Relaxed structures from a DFT study of a vacancy on an inner site of N in free-standing monolayer MoSi2N4

They can include metastable forms and reference structures, such as a clean host or a free molecule. Learned potentials proposed many of the starting structures, and made any amorphous part.

A slab (Mo36N143Si72, charge -1, net moment 2 μB), relaxed in rev-vdW-DF2:
251
Lattice="17.4158 0 0 -8.7079 15.0825 0 0 0 23" pbc="T T F"
N 1.445 0.842 8.03
N 4.353 0.838 8.003
N 7.257 0.837 8.002
N 10.159 0.837 8.002
N 13.063 0.838 8.004
N 15.971 0.842 8.03
N 0 3.344 8.029
N 2.902 3.351 8.009
N 5.805 3.351 8.002
N 8.708 3.351 8.002
N 11.61 3.351 8.003
N 14.514 3.351 8.009
N -1.451 5.864 8.004
N 1.451 5.865 8.004
N 4.353 5.866 8.002
N 7.256 5.865 8.003
N 10.159 5.865 8.003
N 13.062 5.866 8.003
N -2.902 8.38 8.002
N 0 8.379 8.005
N 2.902 8.38 8.002
N 5.805 8.38 8.002
N 8.708 8.379 8.003
N 11.611 8.38 8.003
N -4.353 10.893 8.002
N -1.451 10.893 8.004
N 1.451 10.893 8.004
N 4.353 10.893 8.002
N 7.256 10.893 8.003
N 10.16 10.893 8.003
N -5.806 13.408 8.004
N -2.903 13.407 8.005
N 0 13.406 8.004
N 2.903 13.407 8.005
N 5.806 13.408 8.004
N 8.708 13.408 8.009
Si 2.9 1.676 8.523
Si 5.804 1.675 8.51
Si 8.708 1.675 8.51
Si 11.612 1.675 8.51
Si 14.516 1.675 8.524
Si -1.45 4.188 8.524
Si 1.45 4.188 8.523
Si 4.352 4.189 8.512
Si 7.256 4.189 8.51
Si 10.16 4.189 8.51
Si 13.064 4.189 8.512
Si -2.901 6.703 8.51
Si 0 6.701 8.514
Si 2.901 6.703 8.51
Si 5.804 6.703 8.51
Si 8.708 6.703 8.51
Si 11.612 6.703 8.51
Si -4.353 9.218 8.51
Si -1.451 9.217 8.511
Si 1.451 9.217 8.511
Si 4.353 9.218 8.51
Si 7.256 9.218 8.51
Si 10.16 9.218 8.51
Si -5.805 11.733 8.51
Si -2.903 11.731 8.511
Si 0 11.731 8.511
Si 2.903 11.731 8.511
Si 5.805 11.733 8.51
Si 8.708 11.733 8.512
Si -7.258 14.247 8.523
Si -4.356 14.246 8.514
Si -1.452 14.244 8.511
Si 1.452 14.244 8.511
Si 4.356 14.246 8.514
Si 7.258 14.247 8.523
Si 0 1.676 8.577
N 0 1.676 10.32
N 2.909 1.669 10.258
N 5.81 1.673 10.251
N 8.708 1.674 10.251
N 11.606 1.673 10.251
N 14.507 1.669 10.258
N -1.448 4.198 10.258
N 1.448 4.199 10.258
N 4.357 4.191 10.251
N 7.258 4.189 10.251
N 10.158 4.189 10.251
N 13.059 4.191 10.251
N -2.902 6.709 10.251
N 0 6.705 10.255
N 2.902 6.709 10.251
N 5.805 6.705 10.251
N 8.708 6.703 10.251
N 11.611 6.705 10.251
N -4.352 9.218 10.251
N -1.45 9.219 10.253
N 1.451 9.219 10.252
N 4.352 9.218 10.251
N 7.255 9.216 10.251
N 10.161 9.216 10.251
N -5.8 11.728 10.251
N -2.901 11.731 10.252
N 0 11.731 10.252
N 2.901 11.731 10.252
N 5.8 11.729 10.251
N 8.708 11.728 10.251
N -7.247 14.243 10.258
N -4.353 14.244 10.255
N -1.45 14.243 10.252
N 1.45 14.243 10.252
N 4.353 14.244 10.255
N 7.247 14.243 10.258
Mo 2.903 0 11.504
Mo 8.708 -0.001 11.499
Mo 14.513 0 11.504
Mo 1.471 2.525 11.526
Mo 4.361 2.513 11.495
Mo 7.258 2.512 11.498
Mo 10.158 2.512 11.498
Mo 13.055 2.513 11.496
Mo 15.945 2.525 11.528
Mo -2.906 5.034 11.496
Mo 0 5.028 11.504
Mo 2.906 5.034 11.496
Mo 5.807 5.028 11.496
Mo 8.708 5.027 11.496
Mo 11.609 5.028 11.496
Mo -4.354 7.543 11.498
Mo -1.45 7.544 11.499
Mo 1.451 7.544 11.499
Mo 4.354 7.543 11.498
Mo 7.256 7.541 11.496
Mo 10.159 7.541 11.496
Mo -5.803 10.054 11.498
Mo -2.902 10.056 11.499
Mo 0 10.056 11.499
Mo 2.902 10.056 11.499
Mo 5.803 10.054 11.498
Mo 8.708 10.053 11.496
Mo -7.252 12.563 11.495
Mo -4.351 12.568 11.499
Mo -1.45 12.568 11.499
Mo 1.45 12.568 11.499
Mo 4.351 12.568 11.499
Mo 7.252 12.563 11.495
Mo -2.901 15.081 11.499
Mo 2.901 15.081 11.499
Mo 8.708 15.06 11.527
N 2.931 1.682 12.74
N 5.81 1.674 12.745
N 8.708 1.675 12.744
N 11.606 1.674 12.745
N 14.485 1.682 12.74
N -1.471 4.211 12.74
N 1.471 4.211 12.74
N 4.358 4.192 12.741
N 7.258 4.19 12.742
N 10.158 4.189 12.742
N 13.057 4.192 12.741
N -2.903 6.708 12.745
N 0 6.706 12.748
N 2.903 6.708 12.745
N 5.806 6.704 12.742
N 8.708 6.703 12.742
N 11.61 6.704 12.742
N -4.353 9.218 12.744
N -1.451 9.219 12.745
N 1.451 9.219 12.746
N 4.353 9.218 12.744
N 7.256 9.216 12.742
N 10.16 9.216 12.742
N -5.801 11.728 12.745
N -2.901 11.73 12.746
N 0 11.731 12.746
N 2.901 11.731 12.745
N 5.801 11.728 12.745
N 8.708 11.726 12.741
N -7.247 14.217 12.74
N -4.351 14.243 12.748
N -1.45 14.243 12.746
N 1.45 14.243 12.746
N 4.351 14.243 12.748
N 7.248 14.217 12.74
Si -0.001 1.676 14.046
Si 2.885 1.675 14.477
Si 5.798 1.674 14.488
Si 8.708 1.675 14.486
Si 11.618 1.674 14.488
Si 14.53 1.675 14.478
Si -1.443 4.175 14.478
Si 1.442 4.175 14.478
Si 4.349 4.187 14.483
Si 7.255 4.188 14.484
Si 10.161 4.188 14.484
Si 13.066 4.187 14.483
Si -2.898 6.698 14.488
Si 0 6.696 14.49
Si 2.898 6.698 14.488
Si 5.803 6.703 14.484
Si 8.708 6.703 14.483
Si 11.612 6.703 14.484
Si -4.353 9.218 14.486
Si -1.451 9.215 14.488
Si 1.45 9.215 14.488
Si 4.353 9.218 14.486
Si 7.256 9.219 14.484
Si 10.16 9.219 14.484
Si -5.808 11.738 14.488
Si -2.904 11.732 14.488
Si 0 11.731 14.488
Si 2.903 11.732 14.488
Si 5.807 11.738 14.488
Si 8.708 11.736 14.482
Si -4.36 14.248 14.49
Si -1.453 14.245 14.488
Si 1.453 14.245 14.488
Si 4.36 14.248 14.49
Si -7.265 14.26 14.477
Si 7.264 14.26 14.478
N 1.409 0.862 14.881
N 16.005 0.862 14.882
N 0 3.304 14.881
N 4.347 0.839 14.997
N 7.255 0.838 14.993
N 10.161 0.838 14.993
N 13.068 0.839 14.998
N 2.903 3.352 14.987
N 5.805 3.352 14.991
N 8.708 3.351 14.991
N 11.611 3.352 14.99
N 14.512 3.352 14.987
N -1.449 5.859 14.998
N 1.449 5.859 14.997
N 4.354 5.865 14.99
N 7.256 5.865 14.99
N 10.159 5.865 14.989
N 13.062 5.865 14.99
N -2.902 8.378 14.993
N 0 8.378 14.994
N 2.902 8.378 14.993
N 5.805 8.379 14.991
N 8.708 8.379 14.989
N 11.611 8.379 14.991
N -4.355 10.894 14.993
N -1.452 10.893 14.994
N 1.451 10.893 14.994
N 4.355 10.894 14.993
N 7.257 10.893 14.99
N 10.159 10.893 14.99
N -5.81 13.412 14.997
N -2.904 13.408 14.994
N 0 13.407 14.994
N 2.904 13.408 14.994
N 5.81 13.412 14.998
N 8.708 13.406 14.986

A slab (Mo36N143Si72, charge -2, net moment 1 μB), relaxed in rev-vdW-DF2:
251
Lattice="17.4158 0 0 -8.7079 15.0825 0 0 0 23" pbc="T T F"
N 1.444 0.846 8.035
N 4.354 0.838 7.995
N 7.258 0.836 7.992
N 10.159 0.836 7.993
N 13.063 0.838 7.997
N 15.973 0.845 8.035
N 0.001 3.345 8.033
N 2.902 3.353 8.006
N 5.807 3.351 7.993
N 8.709 3.351 7.994
N 11.611 3.351 7.994
N 14.515 3.352 8.007
N -1.45 5.865 7.996
N 1.451 5.866 7.994
N 4.355 5.868 7.993
N 7.257 5.866 7.995
N 10.16 5.866 7.995
N 13.062 5.867 7.994
N -2.902 8.381 7.994
N 0 8.38 7.997
N 2.902 8.382 7.993
N 5.805 8.382 7.994
N 8.708 8.381 7.996
N 11.611 8.381 7.995
N -4.353 10.895 7.995
N -1.451 10.894 7.996
N 1.451 10.894 7.996
N 4.354 10.895 7.995
N 7.257 10.896 7.997
N 10.159 10.896 7.996
N -5.806 13.41 7.998
N -2.902 13.407 7.997
N 0 13.406 7.995
N 2.903 13.407 7.997
N 5.807 13.41 7.999
N 8.709 13.411 8.008
Si 2.901 1.677 8.532
Si 5.804 1.674 8.508
Si 8.708 1.674 8.508
Si 11.613 1.674 8.51
Si 14.516 1.677 8.531
Si -1.447 4.188 8.537
Si 1.45 4.189 8.536
Si 4.352 4.189 8.511
Si 7.256 4.188 8.508
Si 10.161 4.188 8.509
Si 13.065 4.188 8.512
Si -2.899 6.702 8.509
Si 0 6.7 8.513
Si 2.9 6.703 8.508
Si 5.804 6.704 8.508
Si 8.708 6.704 8.508
Si 11.613 6.704 8.509
Si -4.353 9.219 8.509
Si -1.451 9.217 8.51
Si 1.451 9.217 8.51
Si 4.353 9.22 8.509
Si 7.256 9.221 8.51
Si 10.16 9.221 8.51
Si -5.805 11.737 8.511
Si -2.903 11.732 8.511
Si 0 11.731 8.51
Si 2.903 11.732 8.511
Si 5.806 11.736 8.512
Si 8.708 11.738 8.514
Si -4.356 14.247 8.514
Si -1.452 14.244 8.51
Si 1.452 14.244 8.51
Si 4.356 14.247 8.515
Si -7.257 14.252 8.536
Si 7.259 14.251 8.534
Si 0.001 1.68 8.601
N 5.817 1.671 10.245
N 8.709 1.672 10.247
N 11.601 1.67 10.247
N 4.362 4.193 10.245
N 7.26 4.189 10.246
N 10.157 4.188 10.247
N 13.057 4.191 10.247
N -2.903 6.71 10.246
N 2.904 6.713 10.245
N 5.807 6.707 10.246
N 8.709 6.705 10.247
N 11.61 6.706 10.247
N -4.352 9.22 10.248
N -1.45 9.22 10.249
N 1.45 9.221 10.249
N 4.352 9.221 10.247
N 7.255 9.219 10.247
N 10.161 9.219 10.248
N -5.8 11.731 10.249
N -2.9 11.73 10.249
N 0 11.73 10.249
N 2.899 11.73 10.25
N 5.799 11.73 10.249
N -1.448 14.241 10.248
N 1.448 14.241 10.249
N 0.001 1.68 10.34
N 2.924 1.66 10.26
N 14.495 1.663 10.26
N -1.443 4.204 10.262
N 1.445 4.211 10.261
N 0 6.707 10.251
N 8.707 11.732 10.25
N -7.246 14.248 10.263
N -4.348 14.242 10.252
N 4.348 14.241 10.253
N 7.246 14.245 10.262
Mo 2.913 0.002 11.505
Mo 14.502 -0.001 11.507
Mo 1.495 2.519 11.54
Mo 4.372 2.511 11.49
Mo 7.261 2.512 11.494
Mo 10.156 2.511 11.495
Mo 13.047 2.51 11.494
Mo 15.924 2.505 11.543
Mo -2.906 5.034 11.49
Mo 0.002 5.031 11.503
Mo 2.909 5.038 11.488
Mo 5.809 5.03 11.491
Mo 8.709 5.028 11.492
Mo 11.608 5.029 11.492
Mo -4.353 7.544 11.494
Mo -1.45 7.545 11.496
Mo 1.45 7.546 11.495
Mo 4.354 7.546 11.493
Mo 7.257 7.543 11.492
Mo 10.16 7.543 11.493
Mo -5.803 10.056 11.495
Mo -2.901 10.056 11.496
Mo 0 10.057 11.497
Mo 2.901 10.056 11.496
Mo 5.803 10.056 11.495
Mo 8.708 10.056 11.493
Mo -7.253 12.568 11.495
Mo -4.349 12.569 11.498
Mo -1.449 12.567 11.497
Mo 1.449 12.567 11.497
Mo 4.349 12.568 11.499
Mo 7.251 12.566 11.496
Mo -2.897 15.078 11.497
Mo 0 15.08 11.496
Mo 2.897 15.078 11.498
Mo 8.698 15.07 11.551
N 2.962 1.676 12.739
N 5.817 1.672 12.743
N 8.708 1.673 12.742
N 11.6 1.672 12.744
N 14.458 1.673 12.745
N -1.481 4.217 12.732
N 1.484 4.226 12.731
N 4.362 4.194 12.734
N 7.259 4.19 12.738
N 10.157 4.19 12.738
N 13.055 4.193 12.736
N -2.904 6.709 12.741
N 0 6.71 12.745
N 2.905 6.712 12.741
N 5.807 6.706 12.738
N 8.708 6.704 12.738
N 11.61 6.705 12.738
N -4.353 9.218 12.742
N -1.451 9.219 12.743
N 1.45 9.22 12.744
N 4.353 9.219 12.742
N 7.256 9.217 12.739
N 10.16 9.217 12.739
N -5.801 11.729 12.743
N -2.9 11.729 12.744
N 0 11.73 12.745
N 2.899 11.729 12.745
N 5.8 11.727 12.744
N 8.708 11.727 12.739
N -7.245 14.214 12.742
N -4.346 14.24 12.749
N -1.448 14.241 12.745
N 1.448 14.241 12.745
N 7.237 14.212 12.747
N 4.344 14.239 12.751
Si 0.011 1.7 13.869
Si 2.87 1.67 14.471
Si 5.793 1.671 14.485
Si 8.708 1.673 14.483
Si 11.622 1.671 14.487
Si 14.547 1.667 14.48
Si -1.439 4.165 14.466
Si 1.437 4.165 14.463
Si 4.345 4.183 14.474
Si 7.254 4.186 14.478
Si 10.162 4.186 14.478
Si 13.07 4.182 14.476
Si -2.895 6.695 14.482
Si 0 6.69 14.486
Si 2.894 6.695 14.482
Si 5.801 6.701 14.477
Si 8.708 6.703 14.478
Si 11.614 6.701 14.478
Si -4.353 9.217 14.482
Si -1.45 9.213 14.484
Si 1.45 9.213 14.484
Si 4.352 9.217 14.482
Si 7.255 9.22 14.479
Si 10.16 9.22 14.479
Si -5.809 11.741 14.485
Si -2.904 11.732 14.485
Si -0.001 11.729 14.486
Si 2.903 11.732 14.486
Si 5.808 11.742 14.486
Si 8.707 11.741 14.48
Si -1.454 14.244 14.486
Si 1.453 14.243 14.486
Si 4.362 14.25 14.493
Si -7.268 14.271 14.481
Si -4.363 14.25 14.491
Si 7.266 14.276 14.486
N 1.402 0.861 14.867
N 16.016 0.864 14.877
N -0.002 3.304 14.852
N 4.348 0.838 15.004
N 7.255 0.837 14.995
N 10.16 0.837 14.996
N 13.067 0.837 15.008
N 2.904 3.351 14.983
N 5.805 3.351 14.989
N 8.708 3.351 14.991
N 11.61 3.351 14.99
N 14.511 3.35 14.986
N -1.451 5.858 14.997
N 1.45 5.858 14.998
N 4.354 5.864 14.988
N 7.256 5.865 14.988
N 10.159 5.864 14.989
N 13.061 5.864 14.989
N -2.903 8.377 14.994
N 0 8.376 14.996
N 2.902 8.377 14.994
N 5.805 8.378 14.991
N 8.708 8.379 14.989
N 11.61 8.378 14.991
N -4.355 10.893 14.994
N -1.452 10.891 14.996
N 1.451 10.891 14.997
N 4.354 10.893 14.995
N 7.256 10.892 14.991
N 10.158 10.892 14.991
N -5.81 13.41 15.002
N -2.903 13.405 14.998
N -0.001 13.405 14.997
N 2.902 13.405 14.999
N 5.808 13.41 15.006
N 8.707 13.403 14.991
